Relaxed crystal structures

BeZnSn2Sb4 (I-4), relaxed in r2SCAN:
{"group": "I-4", "cell": {"a": 6.188, "c": 12.458}, "sites": [["Be", "2a", 0, 0, 0], ["Zn", "2c", 0, 0.5, 0.25], ["Sn", "2b", 0, 0, 0.5], ["Sn", "2d", 0, 0.5, 0.75], ["Sb", "8g", 0.2111, 0.238, 0.1205]]}

MgCdSn2As4 (I-4), relaxed in r2SCAN:
{"group": "I-4", "cell": {"a": 6.118, "c": 11.966}, "sites": [["Mg", "2a", 0, 0, 0], ["Cd", "2c", 0, 0.5, 0.25], ["Sn", "2b", 0, 0, 0.5], ["Sn", "2d", 0, 0.5, 0.75], ["As", "8g", 0.2525, 0.2468, 0.1235]]}
